Relaxed structures from a DFT study of these cases:
- atomic F on the Si-terminated TaSi2(10-12) surface; 1.0 F atoms/nm²
- subsurface interstitial F under the Si-terminated TaSi2(10-12) surface; 1.0 F atoms/nm²
- inward diffusion of F at the Si-terminated TaSi2(10-12) surface; 1.0 F atoms/nm²
- outward diffusion of F at the Si-terminated TaSi2(10-12) surface; 1.0 F atoms/nm²
- the transition state for diffusion of F into the Si-terminated TaSi2(10-12) surface; 1.0 F atoms/nm²

They can include metastable forms, forms that only their symmetry keeps from distorting, and reference structures, such as a clean host or a free molecule. Many lattices were held, and may come from another functional. Learned potentials proposed many of the starting structures, and made any amorphous part.

A slab (1 F, 52 Si and 24 Ta atoms), relaxed in rev-vdW-DF2 with the first 24 atoms held:
77
Lattice="9.6002 0 0 0 10.607 0 0 0 23.9" pbc="T T F"
Si 1.147 6.573 5.538
Si 5.947 6.573 5.538
Si 3.547 10.157 5.5
Si 8.347 10.157 5.5
Si 2.4 2.47 5.988
Si 7.2 2.47 5.988
Si 3.654 5.536 6.361
Si 8.454 5.536 6.361
Ta 1.2 9.047 6.38
Ta 6 9.047 6.38
Ta 0 1.433 6.81
Ta 4.8 1.433 6.81
Ta 1.2 4.425 7.24
Ta 6 4.425 7.24
Si 3.654 7.937 7.259
Si 8.454 7.937 7.259
Si 2.4 0.395 7.632
Si 7.2 0.395 7.632
Si 3.547 3.315 8.12
Si 8.347 3.315 8.12
Si 1.147 6.899 8.082
Si 5.947 6.899 8.082
Si 0 9.819 8.569
Si 4.8 9.819 8.569
Si 1.252 2.264 8.931
Si 6.049 2.266 8.934
Ta 3.587 5.786 8.98
Ta 8.387 5.784 8.98
Ta 2.39 8.768 9.411
Ta 7.189 8.77 9.409
Ta 3.592 1.161 9.829
Ta 8.392 1.159 9.829
Si 1.24 4.669 9.828
Si 6.043 4.67 9.831
Si 9.588 7.75 10.215
Si 4.793 7.751 10.216
Si 1.134 0.055 10.719
Si 5.934 0.055 10.718
Si 8.349 3.646 10.695
Si 3.55 3.651 10.697
Si 2.377 6.571 11.148
Si 7.181 6.569 11.157
Si 3.647 9.637 11.548
Si 8.447 9.637 11.549
Ta 1.207 2.541 11.555
Ta 6.003 2.54 11.565
Ta 4.801 5.561 11.977
Ta 9.596 5.562 11.981
Si 3.659 1.431 12.423
Si 8.47 1.433 12.424
Ta 1.178 8.515 12.403
Ta 5.975 8.519 12.413
Si 2.382 4.508 12.795
Si 7.184 4.518 12.799
Si 1.159 0.349 13.346
Si 5.953 0.351 13.341
Si 3.526 7.415 13.264
Si 8.331 7.427 13.282
Si 0.004 3.262 13.813
Si 4.782 3.272 13.805
Ta 3.566 9.875 14.124
Ta 8.365 9.882 14.125
Si 1.22 6.422 14.279
Si 5.98 6.435 14.295
Ta 2.395 2.282 14.488
Ta 7.203 2.265 14.496
Ta 3.603 5.268 14.932
Ta 8.462 5.276 14.91
Si 1.206 8.929 15.05
Si 6.011 8.921 15.065
Si 0.076 1.25 15.354
Si 4.862 1.227 15.355
Si 6.144 4.343 15.597
Si 1.192 4.332 15.717
Si 3.884 7.716 15.662
Si 8.746 7.698 15.687
F 4.883 4.525 16.769

A slab (1 F, 52 Si and 24 Ta atoms), relaxed in rev-vdW-DF2 with the first 24 atoms held:
77
Lattice="9.6002 0 0 0 10.607 0 0 0 23.9" pbc="T T F"
Si 1.147 6.573 5.538
Si 5.947 6.573 5.538
Si 3.547 10.157 5.5
Si 8.347 10.157 5.5
Si 2.4 2.47 5.988
Si 7.2 2.47 5.988
Si 3.654 5.536 6.361
Si 8.454 5.536 6.361
Ta 1.2 9.047 6.38
Ta 6 9.047 6.38
Ta 0 1.433 6.81
Ta 4.8 1.433 6.81
Ta 1.2 4.425 7.24
Ta 6 4.425 7.24
Si 3.654 7.937 7.259
Si 8.454 7.937 7.259
Si 2.4 0.395 7.632
Si 7.2 0.395 7.632
Si 3.547 3.315 8.12
Si 8.347 3.315 8.12
Si 1.147 6.899 8.082
Si 5.947 6.899 8.082
Si 0 9.819 8.569
Si 4.8 9.819 8.569
Si 1.255 2.265 8.927
Si 6.056 2.268 8.925
Ta 3.593 5.788 8.978
Ta 8.386 5.79 8.983
Ta 2.39 8.768 9.411
Ta 7.189 8.768 9.413
Ta 3.593 1.156 9.83
Ta 8.393 1.161 9.829
Si 1.242 4.674 9.829
Si 6.048 4.68 9.828
Si 4.798 7.755 10.246
Si 9.587 7.75 10.218
Si 5.937 0.047 10.708
Si 1.13 0.051 10.717
Si 3.548 3.648 10.688
Si 8.357 3.653 10.687
Si 2.376 6.566 11.141
Si 7.168 6.587 11.168
Ta 1.21 2.537 11.549
Ta 6.009 2.545 11.539
Si 3.643 9.629 11.553
Si 8.441 9.63 11.56
Ta 4.795 5.543 11.977
Ta 9.597 5.572 11.975
Si 3.667 1.442 12.431
Si 8.488 1.427 12.432
Ta 1.176 8.514 12.404
Ta 5.959 8.531 12.49
Si 2.374 4.507 12.786
Si 7.207 4.493 12.782
Si 5.949 0.431 13.239
Si 1.171 0.367 13.334
Si 3.453 7.377 13.3
Si 8.291 7.411 13.319
Si 0.005 3.267 13.804
Si 4.811 3.287 13.783
Ta 3.578 9.879 14.113
Ta 8.399 9.881 14.138
Si 6.038 6.35 14.241
Si 1.179 6.421 14.288
Ta 2.409 2.31 14.491
Ta 7.208 2.291 14.488
Ta 3.601 5.219 14.922
Ta 8.41 5.232 14.935
Si 1.23 8.953 15.056
Si 6.046 9.465 15.231
Si 0.101 1.259 15.359
Si 4.875 1.256 15.355
Si 4.472 7.763 15.435
Si 1.179 4.333 15.705
Si 5.991 4.306 15.709
Si 8.814 7.665 15.688
F 3.725 6.843 16.691

A slab (1 F, 52 Si and 24 Ta atoms), relaxed in rev-vdW-DF2 with the first 24 atoms held:
77
Lattice="9.6002 0 0 0 10.607 0 0 0 23.9" pbc="T T F"
Si 1.147 6.573 5.538
Si 5.947 6.573 5.538
Si 3.547 10.157 5.5
Si 8.347 10.157 5.5
Si 2.4 2.47 5.988
Si 7.2 2.47 5.988
Si 3.654 5.536 6.361
Si 8.454 5.536 6.361
Ta 1.2 9.047 6.38
Ta 6 9.047 6.38
Ta 0 1.433 6.81
Ta 4.8 1.433 6.81
Ta 1.2 4.425 7.24
Ta 6 4.425 7.24
Si 3.654 7.937 7.259
Si 8.454 7.937 7.259
Si 2.4 0.395 7.632
Si 7.2 0.395 7.632
Si 3.547 3.315 8.12
Si 8.347 3.315 8.12
Si 1.147 6.899 8.082
Si 5.947 6.899 8.082
Si 0 9.819 8.569
Si 4.8 9.819 8.569
Si 1.251 2.263 8.931
Si 6.049 2.263 8.941
Ta 3.59 5.784 8.977
Ta 8.388 5.785 8.975
Ta 2.387 8.772 9.41
Ta 7.188 8.77 9.406
Ta 3.597 1.166 9.841
Ta 8.391 1.16 9.825
Si 1.245 4.668 9.827
Si 6.044 4.666 9.829
Si 4.786 7.749 10.212
Si 9.584 7.75 10.208
Si 1.125 0.053 10.723
Si 5.939 0.052 10.725
Si 3.554 3.654 10.7
Si 8.348 3.652 10.691
Si 2.381 6.569 11.147
Si 7.181 6.575 11.145
Si 3.645 9.63 11.545
Ta 1.214 2.538 11.557
Ta 6.013 2.535 11.58
Si 8.442 9.636 11.551
Ta 0.002 5.569 11.966
Ta 4.806 5.571 11.964
Si 3.644 1.424 12.438
Si 8.471 1.431 12.416
Ta 1.173 8.512 12.393
Ta 5.965 8.518 12.402
Si 2.386 4.524 12.784
Si 7.181 4.536 12.778
Si 3.519 7.394 13.271
Si 8.316 7.415 13.271
Si 1.155 0.347 13.362
Si 5.975 0.321 13.432
Si 4.804 3.284 13.847
Si 9.592 3.291 13.794
Ta 3.536 9.846 14.101
Ta 8.363 9.876 14.128
Si 1.176 6.422 14.294
Si 5.977 6.411 14.301
Ta 7.213 2.331 14.436
Ta 2.369 2.324 14.474
Ta 3.591 5.247 14.931
Ta 8.395 5.26 14.912
Si 1.193 8.871 15.036
Si 6 8.846 15.051
Si 4.698 1.243 15.344
Si 0.027 1.291 15.333
Si 1.161 4.356 15.706
Si 5.993 4.368 15.718
Si 3.851 7.684 15.676
Si 8.675 7.688 15.681
F 5.174 1.197 16.918

A slab (1 F, 52 Si and 24 Ta atoms), relaxed in rev-vdW-DF2 with the first 24 atoms held:
77
Lattice="9.6002 0 0 0 10.607 0 0 0 23.9" pbc="T T F"
Si 1.147 6.573 5.538
Si 5.947 6.573 5.538
Si 3.547 10.157 5.5
Si 8.347 10.157 5.5
Si 2.4 2.47 5.988
Si 7.2 2.47 5.988
Si 3.654 5.536 6.361
Si 8.454 5.536 6.361
Ta 1.2 9.047 6.38
Ta 6 9.047 6.38
Ta 0 1.433 6.81
Ta 4.8 1.433 6.81
Ta 1.2 4.425 7.24
Ta 6 4.425 7.24
Si 3.654 7.937 7.259
Si 8.454 7.937 7.259
Si 2.4 0.395 7.632
Si 7.2 0.395 7.632
Si 3.547 3.315 8.12
Si 8.347 3.315 8.12
Si 1.147 6.899 8.082
Si 5.947 6.899 8.082
Si 0 9.819 8.569
Si 4.8 9.819 8.569
Si 1.256 2.266 8.932
Si 6.053 2.266 8.925
Ta 3.584 5.79 8.978
Ta 8.388 5.79 8.974
Ta 2.39 8.768 9.41
Ta 7.193 8.769 9.414
Ta 3.598 1.164 9.822
Si 1.241 4.676 9.824
Si 6.041 4.674 9.823
Ta 8.393 1.159 9.851
Si 4.788 7.751 10.214
Si 9.593 7.756 10.222
Si 1.139 0.05 10.699
Si 5.939 0.052 10.719
Si 8.346 3.648 10.689
Si 3.552 3.656 10.683
Si 2.366 6.58 11.151
Si 7.186 6.566 11.155
Ta 6.009 2.54 11.547
Si 3.643 9.635 11.549
Ta 1.207 2.54 11.559
Si 8.437 9.626 11.574
Ta 9.595 5.542 11.975
Ta 4.799 5.569 11.967
Si 3.673 1.424 12.413
Ta 1.166 8.532 12.435
Ta 5.981 8.512 12.393
Si 8.459 1.437 12.465
Si 2.384 4.539 12.77
Si 7.173 4.527 12.775
Si 5.92 0.35 13.33
Si 1.1 0.415 13.256
Si 3.522 7.422 13.263
Si 8.329 7.415 13.289
Si 0.008 3.288 13.797
Si 4.806 3.301 13.782
Ta 3.541 9.886 14.133
Ta 8.363 9.897 14.17
Si 1.184 6.355 14.272
Si 5.984 6.423 14.294
Ta 2.449 2.342 14.458
Ta 7.157 2.295 14.508
Ta 8.388 5.239 14.916
Ta 3.596 5.263 14.912
Si 5.933 8.866 15.018
Si 1.202 8.782 15.105
Si 4.828 1.34 15.35
Si 1.253 0.48 15.661
F 8.101 0.859 15.715
Si 1.171 4.334 15.725
Si 5.961 4.344 15.716
Si 3.705 7.694 15.682
Si 8.63 7.669 15.713

A slab (1 F, 52 Si and 24 Ta atoms), relaxed in rev-vdW-DF2 with the first 24 atoms held:
77
Lattice="9.6002 0 0 0 10.607 0 0 0 23.9" pbc="T T F"
Si 1.147 6.573 5.538
Si 5.947 6.573 5.538
Si 3.547 10.157 5.5
Si 8.347 10.157 5.5
Si 2.4 2.47 5.988
Si 7.2 2.47 5.988
Si 3.654 5.536 6.361
Si 8.454 5.536 6.361
Ta 1.2 9.047 6.38
Ta 6 9.047 6.38
Ta 0 1.433 6.81
Ta 4.8 1.433 6.81
Ta 1.2 4.425 7.24
Ta 6 4.425 7.24
Si 3.654 7.937 7.259
Si 8.454 7.937 7.259
Si 2.4 0.395 7.632
Si 7.2 0.395 7.632
Si 3.547 3.315 8.12
Si 8.347 3.315 8.12
Si 1.147 6.899 8.082
Si 5.947 6.899 8.082
Si 0 9.819 8.569
Si 4.8 9.819 8.569
Si 1.257 2.266 8.924
Si 6.054 2.261 8.934
Ta 3.595 5.782 8.986
Ta 8.396 5.785 8.988
Ta 2.381 8.777 9.411
Ta 7.189 8.766 9.412
Ta 3.594 1.159 9.829
Ta 8.395 1.165 9.827
Si 1.23 4.671 9.829
Si 6.045 4.665 9.823
Si 4.791 7.76 10.208
Si 9.59 7.769 10.22
Si 1.135 0.063 10.695
Si 5.94 0.057 10.717
Si 3.558 3.636 10.691
Si 8.344 3.653 10.708
Si 2.387 6.583 11.129
Si 7.173 6.56 11.147
Ta 1.197 2.532 11.548
Si 3.644 9.646 11.542
Ta 6.002 2.538 11.558
Si 8.449 9.642 11.553
Ta 0.001 5.574 12.004
Ta 4.808 5.555 11.966
Si 3.679 1.423 12.433
Si 8.453 1.435 12.43
Ta 1.182 8.545 12.399
Ta 5.975 8.507 12.405
Si 2.456 4.411 12.79
Si 7.154 4.511 12.816
Si 3.64 7.437 13.246
Si 5.946 0.342 13.344
Si 1.146 0.406 13.25
Si 8.233 7.398 13.284
F 1.199 6.701 13.659
Si 4.787 3.251 13.825
Si 9.581 3.346 13.768
Ta 3.522 9.856 14.134
Ta 8.37 9.856 14.139
Si 5.959 6.436 14.343
Ta 2.39 2.269 14.505
Ta 7.188 2.276 14.499
Ta 3.584 5.241 14.972
Ta 8.332 5.242 14.993
Si 5.963 8.951 15.071
Si 1.129 9.266 15.154
Si 0.047 1.262 15.335
Si 4.861 1.252 15.376
Si 1.157 6.568 15.501
Si 5.939 4.333 15.72
Si 3.902 7.683 15.696
Si 8.515 7.698 15.719
Si 1.119 4.181 15.763

A slab (1 F, 52 Si and 24 Ta atoms), relaxed in rev-vdW-DF2 with the first 24 atoms held:
77
Lattice="9.6002 0 0 0 10.607 0 0 0 23.9" pbc="T T F"
Si 1.147 6.573 5.538
Si 5.947 6.573 5.538
Si 3.547 10.157 5.5
Si 8.347 10.157 5.5
Si 2.4 2.47 5.988
Si 7.2 2.47 5.988
Si 3.654 5.536 6.361
Si 8.454 5.536 6.361
Ta 1.2 9.047 6.38
Ta 6 9.047 6.38
Ta 0 1.433 6.81
Ta 4.8 1.433 6.81
Ta 1.2 4.425 7.24
Ta 6 4.425 7.24
Si 3.654 7.937 7.259
Si 8.454 7.937 7.259
Si 2.4 0.395 7.632
Si 7.2 0.395 7.632
Si 3.547 3.315 8.12
Si 8.347 3.315 8.12
Si 1.147 6.899 8.082
Si 5.947 6.899 8.082
Si 0 9.819 8.569
Si 4.8 9.819 8.569
Si 1.26 2.292 8.914
Si 6.049 2.261 8.937
Ta 3.587 5.794 8.985
Ta 8.388 5.797 8.984
Ta 2.404 8.749 9.401
Ta 7.207 8.776 9.433
Ta 3.588 1.148 9.835
Ta 8.401 1.164 9.847
Si 1.25 4.695 9.812
Si 6.033 4.677 9.823
Si 4.787 7.756 10.229
Si 0.009 7.752 10.269
Si 1.137 0.012 10.598
Si 5.922 0.031 10.741
Si 3.528 3.646 10.675
Si 8.331 3.664 10.674
Si 2.361 6.597 11.173
Si 7.177 6.566 11.165
Ta 1.179 2.567 11.511
Ta 5.995 2.529 11.551
Si 3.6 9.615 11.605
Si 8.483 9.66 11.618
Ta 9.594 5.549 11.967
Ta 4.781 5.557 11.972
Si 3.781 1.38 12.428
Si 8.322 1.455 12.403
Ta 5.975 8.486 12.419
Ta 1.136 8.51 12.559
Si 2.388 4.484 12.773
Si 7.152 4.512 12.784
F 1.243 0.971 12.887
Si 3.495 7.378 13.33
Si 8.307 7.358 13.317
Si 5.997 0.305 13.384
Si 9.582 3.313 13.746
Si 4.775 3.249 13.805
Ta 3.688 9.819 14.201
Ta 8.345 9.792 14.186
Si 1.198 6.301 14.265
Si 5.932 6.361 14.3
Ta 2.334 2.191 14.408
Ta 7.172 2.307 14.504
Si 1.254 10.323 14.692
Ta 3.578 5.182 14.938
Ta 8.358 5.164 14.937
Si 5.985 8.755 15.077
Si 4.869 1.272 15.361
Si 9.461 1.475 15.435
Si 0.881 8.269 15.644
Si 1.184 4.275 15.731
Si 5.934 4.304 15.741
Si 3.807 7.59 15.744
Si 8.14 7.565 15.779

A slab (1 F, 52 Si and 24 Ta atoms), relaxed in rev-vdW-DF2 with the first 24 atoms held:
77
Lattice="9.6002 0 0 0 10.607 0 0 0 23.9" pbc="T T F"
Si 1.147 6.573 5.538
Si 5.947 6.573 5.538
Si 3.547 10.157 5.5
Si 8.347 10.157 5.5
Si 2.4 2.47 5.988
Si 7.2 2.47 5.988
Si 3.654 5.536 6.361
Si 8.454 5.536 6.361
Ta 1.2 9.047 6.38
Ta 6 9.047 6.38
Ta 0 1.433 6.81
Ta 4.8 1.433 6.81
Ta 1.2 4.425 7.24
Ta 6 4.425 7.24
Si 3.654 7.937 7.259
Si 8.454 7.937 7.259
Si 2.4 0.395 7.632
Si 7.2 0.395 7.632
Si 3.547 3.315 8.12
Si 8.347 3.315 8.12
Si 1.147 6.899 8.082
Si 5.947 6.899 8.082
Si 0 9.819 8.569
Si 4.8 9.819 8.569
Si 1.254 2.279 8.935
Si 6.074 2.325 8.909
Ta 3.599 5.796 8.985
Ta 8.394 5.797 8.99
Ta 2.409 8.774 9.433
Ta 7.199 8.755 9.436
Ta 3.606 1.173 9.844
Ta 8.423 1.176 9.822
Si 1.251 4.683 9.833
Si 6.061 4.695 9.84
Si 0.001 7.757 10.235
Si 4.822 7.79 10.268
Si 6.013 0.171 10.374
Si 1.129 0.048 10.743
Si 3.552 3.665 10.688
Si 8.352 3.659 10.694
Si 2.396 6.572 11.167
Si 7.179 6.606 11.182
Ta 1.209 2.532 11.564
Ta 6.023 2.58 11.565
Si 3.618 9.624 11.624
Si 8.459 9.634 11.6
Ta 0.005 5.568 11.983
Ta 4.814 5.564 11.984
F 6.004 0.38 12.139
Si 3.567 1.456 12.417
Ta 1.194 8.506 12.428
Si 8.478 1.442 12.464
Ta 5.973 8.525 12.563
Si 2.38 4.515 12.795
Si 7.208 4.513 12.79
Si 3.521 7.381 13.336
Si 8.337 7.39 13.328
Si 1.18 0.328 13.408
Si 0.007 3.266 13.813
Si 4.839 3.26 13.771
Si 6.005 6.326 14.249
Ta 3.564 9.823 14.21
Ta 8.431 9.831 14.206
Si 1.195 6.395 14.323
Ta 2.393 2.317 14.508
Si 6.026 10.603 14.519
Ta 7.226 2.3 14.577
Ta 3.608 5.209 14.931
Ta 8.406 5.215 14.947
Si 1.199 8.823 15.095
Si 0.078 1.315 15.379
Si 6.115 8.474 15.412
Si 4.688 1.579 15.545
Si 1.174 4.336 15.737
Si 5.973 4.307 15.748
Si 3.779 7.617 15.765
Si 8.67 7.62 15.758

A slab (1 F, 52 Si and 24 Ta atoms), relaxed in rev-vdW-DF2 with the first 24 atoms held:
77
Lattice="9.6002 0 0 0 10.607 0 0 0 23.9" pbc="T T F"
Si 1.147 6.573 5.538
Si 5.947 6.573 5.538
Si 3.547 10.157 5.5
Si 8.347 10.157 5.5
Si 2.4 2.47 5.988
Si 7.2 2.47 5.988
Si 3.654 5.536 6.361
Si 8.454 5.536 6.361
Ta 1.2 9.047 6.38
Ta 6 9.047 6.38
Ta 0 1.433 6.81
Ta 4.8 1.433 6.81
Ta 1.2 4.425 7.24
Ta 6 4.425 7.24
Si 3.654 7.937 7.259
Si 8.454 7.937 7.259
Si 2.4 0.395 7.632
Si 7.2 0.395 7.632
Si 3.547 3.315 8.12
Si 8.347 3.315 8.12
Si 1.147 6.899 8.082
Si 5.947 6.899 8.082
Si 0 9.819 8.569
Si 4.8 9.819 8.569
Si 6.064 2.231 8.927
Si 1.254 2.272 8.931
Ta 3.589 5.787 8.985
Ta 8.403 5.785 8.987
Ta 2.387 8.772 9.419
Ta 7.191 8.789 9.404
Ta 3.597 1.155 9.839
Ta 8.409 1.168 9.834
Si 6.01 4.587 9.793
Si 1.236 4.689 9.84
Si 4.77 7.789 10.224
Si 0.004 7.764 10.257
Si 1.142 0.059 10.707
Si 5.948 0.063 10.716
Si 3.552 3.643 10.677
Si 8.348 3.682 10.698
Si 6.954 6.545 10.895
Si 2.383 6.575 11.167
Ta 1.209 2.563 11.556
Ta 6.006 2.555 11.561
Si 3.662 9.643 11.562
Si 8.461 9.656 11.588
Ta 0.027 5.555 12.028
Ta 4.81 5.561 11.974
Si 3.674 1.443 12.438
Si 8.478 1.452 12.428
F 7.766 7.189 12.396
Ta 5.987 8.556 12.44
Ta 1.244 8.547 12.464
Si 2.424 4.483 12.789
Si 7.216 4.499 12.839
Si 1.144 0.447 13.252
Si 5.971 0.416 13.275
Si 3.529 7.392 13.319
Si 4.822 3.249 13.819
Si 0.038 3.267 13.815
Ta 3.617 9.843 14.144
Si 9.201 7.565 14.219
Ta 8.36 9.956 14.176
Si 1.38 6.184 14.289
Si 5.931 6.324 14.303
Ta 2.425 2.274 14.53
Ta 7.228 2.297 14.505
Ta 3.652 5.199 14.972
Ta 8.425 5.183 15
Si 5.974 9.159 15.096
Si 1.22 9.5 15.179
Si 4.923 1.241 15.374
Si 0.067 1.309 15.409
Si 3.956 7.633 15.713
Si 1.191 4.223 15.812
Si 5.981 4.243 15.776
Si 7.506 7.475 15.862

A slab (1 F, 52 Si and 24 Ta atoms), relaxed in rev-vdW-DF2 with the first 24 atoms held:
77
Lattice="9.6002 0 0 0 10.607 0 0 0 23.9" pbc="T T F"
Si 1.147 6.573 5.538
Si 5.947 6.573 5.538
Si 3.547 10.157 5.5
Si 8.347 10.157 5.5
Si 2.4 2.47 5.988
Si 7.2 2.47 5.988
Si 3.654 5.536 6.361
Si 8.454 5.536 6.361
Ta 1.2 9.047 6.38
Ta 6 9.047 6.38
Ta 0 1.433 6.81
Ta 4.8 1.433 6.81
Ta 1.2 4.425 7.24
Ta 6 4.425 7.24
Si 3.654 7.937 7.259
Si 8.454 7.937 7.259
Si 2.4 0.395 7.632
Si 7.2 0.395 7.632
Si 3.547 3.315 8.12
Si 8.347 3.315 8.12
Si 1.147 6.899 8.082
Si 5.947 6.899 8.082
Si 0 9.819 8.569
Si 4.8 9.819 8.569
Si 6.036 2.258 8.945
Si 1.205 2.264 8.974
Ta 3.58 5.786 8.976
Ta 8.395 5.774 9.019
Ta 2.396 8.769 9.407
Ta 7.184 8.778 9.406
Ta 8.387 1.133 9.849
Si 1.275 4.695 9.821
Si 5.945 4.732 9.82
Ta 3.569 1.155 9.862
Si 4.789 7.763 10.22
Si 9.584 7.784 10.198
Si 8.06 3.664 10.53
Si 5.932 0.048 10.747
Si 3.561 3.654 10.722
Si 1.135 10.603 10.722
Si 2.413 6.579 11.163
Si 7.149 6.565 11.169
Ta 1.366 2.375 11.607
Ta 6.023 2.543 11.595
Si 3.646 9.615 11.573
Si 8.423 9.611 11.58
F 9.35 3.679 11.907
Ta 4.782 5.582 12.009
Ta 0.009 5.776 11.965
Ta 1.154 8.485 12.435
Ta 5.961 8.506 12.432
Si 8.484 1.325 12.491
Si 3.727 1.392 12.477
Si 2.382 4.521 12.833
Si 7.081 4.566 12.892
Si 3.522 7.413 13.326
Si 8.285 7.427 13.341
Si 1.171 0.322 13.42
Si 5.989 0.326 13.382
Si 4.802 3.274 13.848
Ta 8.388 9.849 14.182
Ta 3.596 9.857 14.162
Si 1.162 6.39 14.311
Si 0 3.061 14.396
Si 5.98 6.44 14.365
Ta 2.412 2.288 14.507
Ta 7.187 2.287 14.509
Ta 3.61 5.258 14.965
Ta 8.407 5.251 14.977
Si 1.255 8.831 15.082
Si 5.999 8.912 15.094
Si 4.89 1.236 15.382
Si 0.227 0.971 15.589
Si 5.982 4.352 15.744
Si 3.886 7.681 15.734
Si 8.753 7.671 15.738
Si 1.27 4.474 15.849

A slab (1 F, 52 Si and 24 Ta atoms), relaxed in rev-vdW-DF2 with the first 24 atoms held:
77
Lattice="9.6002 0 0 0 10.607 0 0 0 23.9" pbc="T T F"
Si 1.147 6.573 5.538
Si 5.947 6.573 5.538
Si 3.547 10.157 5.5
Si 8.347 10.157 5.5
Si 2.4 2.47 5.988
Si 7.2 2.47 5.988
Si 3.654 5.536 6.361
Si 8.454 5.536 6.361
Ta 1.2 9.047 6.38
Ta 6 9.047 6.38
Ta 0 1.433 6.81
Ta 4.8 1.433 6.81
Ta 1.2 4.425 7.24
Ta 6 4.425 7.24
Si 3.654 7.937 7.259
Si 8.454 7.937 7.259
Si 2.4 0.395 7.632
Si 7.2 0.395 7.632
Si 3.547 3.315 8.12
Si 8.347 3.315 8.12
Si 1.147 6.899 8.082
Si 5.947 6.899 8.082
Si 0 9.819 8.569
Si 4.8 9.819 8.569
Si 1.25 2.256 8.921
Si 6.045 2.272 8.956
Ta 3.589 5.789 8.968
Ta 8.386 5.79 8.983
Ta 2.389 8.77 9.414
Ta 7.191 8.777 9.419
Ta 3.585 1.159 9.828
Ta 8.398 1.161 9.835
Si 1.239 4.668 9.822
Si 6.049 4.677 9.822
Si 9.586 7.748 10.215
Si 4.803 7.771 10.208
Si 1.129 0.043 10.72
Si 5.942 0.088 10.704
Si 3.515 3.646 10.665
Si 8.361 3.647 10.682
Si 2.404 6.562 11.139
Si 7.172 6.585 11.165
Ta 1.18 2.516 11.536
Si 3.646 9.635 11.546
Ta 5.994 2.567 11.591
Si 8.457 9.648 11.563
Ta 4.814 5.496 11.993
Ta 0.007 5.578 11.962
Si 3.581 1.389 12.422
Ta 1.203 8.503 12.392
Ta 5.983 8.547 12.426
Si 8.474 1.444 12.459
Si 2.33 4.468 12.773
Si 7.296 4.532 12.784
Si 5.999 0.414 13.255
F 4.897 3.75 13.342
Si 3.546 7.374 13.25
Si 8.345 7.431 13.278
Si 1.177 0.338 13.378
Si 0.016 3.256 13.836
Ta 3.559 9.807 14.103
Ta 8.371 9.875 14.15
Si 1.25 6.423 14.264
Si 6.027 6.44 14.271
Ta 7.172 2.337 14.528
Ta 2.434 2.313 14.56
Ta 3.674 5.136 14.832
Ta 8.473 5.285 14.948
Si 1.232 8.839 15.052
Si 5.98 8.881 15.111
Si 4.968 0.902 15.358
Si 0.025 1.297 15.351
Si 1.202 4.425 15.716
Si 3.944 7.566 15.679
Si 8.673 7.733 15.694
Si 6.248 4.541 15.92
Si 4.579 2.994 16.239

A slab (1 F, 52 Si and 24 Ta atoms), relaxed in rev-vdW-DF2 with the first 24 atoms held:
77
Lattice="9.6002 0 0 0 10.607 0 0 0 23.9" pbc="T T F"
Si 1.147 6.573 5.538
Si 5.947 6.573 5.538
Si 3.547 10.157 5.5
Si 8.347 10.157 5.5
Si 2.4 2.47 5.988
Si 7.2 2.47 5.988
Si 3.654 5.536 6.361
Si 8.454 5.536 6.361
Ta 1.2 9.047 6.38
Ta 6 9.047 6.38
Ta 0 1.433 6.81
Ta 4.8 1.433 6.81
Ta 1.2 4.425 7.24
Ta 6 4.425 7.24
Si 3.654 7.937 7.259
Si 8.454 7.937 7.259
Si 2.4 0.395 7.632
Si 7.2 0.395 7.632
Si 3.547 3.315 8.12
Si 8.347 3.315 8.12
Si 1.147 6.899 8.082
Si 5.947 6.899 8.082
Si 0 9.819 8.569
Si 4.8 9.819 8.569
Si 1.253 2.256 8.923
Si 6.056 2.26 8.929
Ta 3.583 5.79 8.978
Ta 8.384 5.783 8.972
Ta 2.385 8.771 9.413
Ta 7.186 8.771 9.412
Ta 3.596 1.161 9.832
Si 1.239 4.663 9.823
Si 6.036 4.669 9.822
Ta 8.397 1.162 9.854
Si 4.789 7.754 10.212
Si 9.584 7.754 10.201
Si 5.934 0.055 10.72
Si 8.328 3.649 10.679
Si 3.552 3.651 10.683
Si 1.131 0.051 10.753
Si 2.371 6.574 11.142
Si 7.18 6.563 11.14
Ta 1.216 2.543 11.536
Ta 5.987 2.538 11.55
Si 3.641 9.641 11.554
Si 8.44 9.611 11.559
Ta 9.591 5.544 11.983
Ta 4.799 5.567 11.966
Si 3.63 1.44 12.435
Ta 1.174 8.517 12.385
Ta 5.982 8.513 12.406
Si 8.435 1.405 12.472
Si 2.403 4.538 12.779
Si 7.164 4.518 12.785
Si 3.521 7.427 13.246
Si 5.9 0.367 13.333
Si 8.329 7.414 13.264
Si 1.097 0.343 13.551
Si 9.539 3.32 13.565
Si 4.805 3.275 13.793
Ta 3.535 9.878 14.132
Ta 8.309 9.859 14.144
Si 1.174 6.461 14.238
Si 6.014 6.414 14.273
Ta 2.389 2.379 14.49
Ta 7.188 2.286 14.574
Ta 8.416 5.221 14.935
Ta 3.633 5.273 14.916
Si 5.946 8.827 15.043
Si 1.167 8.89 15.037
Si 4.751 1.31 15.347
F 7.966 0.593 15.742
Si 5.953 4.362 15.722
Si 3.795 7.711 15.662
Si 8.596 7.676 15.684
Si 0.035 2.705 15.837
Si 1.367 4.63 15.876
